Relaxed surfaces of UNi2Si2 (I4/mmm)

Miller indices refer to the conventional cell with roughly a = 4.0 Å, c = 9.5 Å. A slab's termination, or an adsorbate's site, needn't be the most stable one. Unless it was free, the lattice is the bulk crystal's, which may come from another functional.

A (103) slab with OH added as an adsorbate (1 H, 32 Ni, 1 O, 32 Si and 16 U atoms, net moment 0.6 μB), relaxed in r2SCAN with the first 40 atoms held:
82
Lattice="8.0174 0 0 0 15.1996 0 0 0 24.0003" pbc="T T F"
Si 0 6.595 6.829
Si 4.009 6.595 6.829
Si 2.004 14.195 6.829
Si 6.013 14.195 6.829
Ni 2.004 1.256 6.885
Ni 6.013 1.256 6.885
Ni 0 8.856 6.885
Ni 4.009 8.856 6.885
Si 0 2.154 7.246
Si 4.009 2.154 7.246
U 2.004 4.45 7.164
U 6.013 4.45 7.164
Si 2.004 9.754 7.246
Si 6.013 9.754 7.246
U 0 12.05 7.164
U 4.009 12.05 7.164
Ni 2.004 7.416 7.613
Ni 6.013 7.416 7.613
Ni 0 15.015 7.613
Ni 4.009 15.015 7.613
Ni 0 5.797 9.01
Ni 4.009 5.797 9.01
Ni 2.004 13.397 9.01
Ni 6.013 13.397 9.01
Si 0 3.523 9.232
Si 4.009 3.523 9.232
Si 2.004 11.123 9.232
Si 6.013 11.123 9.232
U 2.004 1.251 9.501
U 6.013 1.251 9.501
U 0 8.85 9.501
U 4.009 8.85 9.501
Si 2.004 6.556 9.795
Si 6.013 6.556 9.795
Si 0 14.156 9.795
Si 4.009 14.156 9.795
Ni 2.004 4.26 10.123
Ni 6.013 4.26 10.123
Ni 0 11.86 10.123
Ni 4.009 11.86 10.123
Ni 0 2.684 11.377
Ni 4.008 2.684 11.377
Ni 2.003 10.289 11.366
Ni 6.012 10.288 11.382
Si 4.009 0.388 11.703
Si 8.017 0.388 11.703
Si 2.004 7.997 11.71
Si 6.013 7.991 11.702
U 0 5.691 11.995
U 4.007 5.691 11.997
U 2.003 13.291 11.999
U 6.013 13.284 11.994
Si 2.004 3.422 12.269
Si 6.013 3.417 12.268
Si 0.018 11.006 12.277
Si 3.989 11.006 12.276
Ni 2.004 1.148 12.49
Ni 6.013 1.141 12.497
Ni 4.013 8.746 12.485
Ni 8.012 8.746 12.486
Ni 2.003 7.124 13.88
Ni 6.012 7.123 13.875
Ni 4.01 14.743 13.885
Ni 8.013 14.742 13.886
Si 4.011 12.412 14.213
Si 8.011 12.411 14.214
U -0.001 2.498 14.339
U 4.007 2.498 14.339
Si 2.004 4.792 14.255
Si 6.012 4.786 14.253
U 6.012 10.097 14.341
Ni 4.009 5.685 14.615
Ni 8.015 5.684 14.614
Si 4.008 7.94 14.644
Si 8.016 7.94 14.646
U 2.003 10.131 14.623
Ni 2.003 13.295 14.616
Ni 6.011 13.298 14.617
Si 2.003 0.357 14.668
Si 6.011 0.358 14.682
O 1.999 10.393 16.655
H 1.972 10.552 17.598

A (103) slab (32 Ni, 32 Si and 16 U atoms), relaxed in r2SCAN with the first 40 atoms held:
80
Lattice="8.0174 0 0 0 15.1996 0 0 0 24.0003" pbc="T T F"
Si 0 6.595 6.829
Si 4.009 6.595 6.829
Si 2.004 14.195 6.829
Si 6.013 14.195 6.829
Ni 2.004 1.256 6.885
Ni 6.013 1.256 6.885
Ni 0 8.856 6.885
Ni 4.009 8.856 6.885
Si 0 2.154 7.246
Si 4.009 2.154 7.246
U 2.004 4.45 7.164
U 6.013 4.45 7.164
Si 2.004 9.754 7.246
Si 6.013 9.754 7.246
U 0 12.05 7.164
U 4.009 12.05 7.164
Ni 2.004 7.416 7.613
Ni 6.013 7.416 7.613
Ni 0 15.015 7.613
Ni 4.009 15.015 7.613
Ni 0 5.797 9.01
Ni 4.009 5.797 9.01
Ni 2.004 13.397 9.01
Ni 6.013 13.397 9.01
Si 0 3.523 9.232
Si 4.009 3.523 9.232
Si 2.004 11.123 9.232
Si 6.013 11.123 9.232
U 2.004 1.251 9.501
U 6.013 1.251 9.501
U 0 8.85 9.501
U 4.009 8.85 9.501
Si 2.004 6.556 9.795
Si 6.013 6.556 9.795
Si 0 14.156 9.795
Si 4.009 14.156 9.795
Ni 2.004 4.26 10.123
Ni 6.013 4.26 10.123
Ni 0 11.86 10.123
Ni 4.009 11.86 10.123
Ni 0.001 2.683 11.377
Ni 4.009 2.683 11.377
Ni 2.005 10.282 11.377
Ni 6.013 10.282 11.376
Si 0 0.387 11.704
Si 4.009 0.387 11.704
Si 2.004 7.986 11.704
Si 6.013 7.987 11.705
U 0 5.69 11.998
U 4.009 5.69 11.998
U 2.005 13.29 11.999
U 6.013 13.29 11.999
Si 2.005 3.419 12.269
Si 6.013 3.419 12.269
Si 0 11.018 12.268
Si 4.009 11.018 12.268
Ni 2.005 1.145 12.494
Ni 6.013 1.144 12.494
Ni 0.001 8.744 12.496
Ni 4.008 8.743 12.496
Ni 2.005 7.13 13.887
Ni 6.014 7.129 13.887
Ni 0 14.729 13.886
Ni 4.01 14.729 13.886
U 0 2.494 14.338
U 4.009 2.493 14.338
Si 2.005 4.788 14.254
Si 6.014 4.788 14.255
U 2.005 10.094 14.337
U 6.013 10.094 14.339
Si 0 12.388 14.254
Si 4.01 12.388 14.254
Ni 0 5.69 14.613
Ni 4.009 5.69 14.612
Ni 2.005 13.288 14.612
Ni 6.013 13.289 14.612
Si 2.005 0.349 14.675
Si 6.014 0.349 14.675
Si 0 7.949 14.677
Si 4.009 7.949 14.677
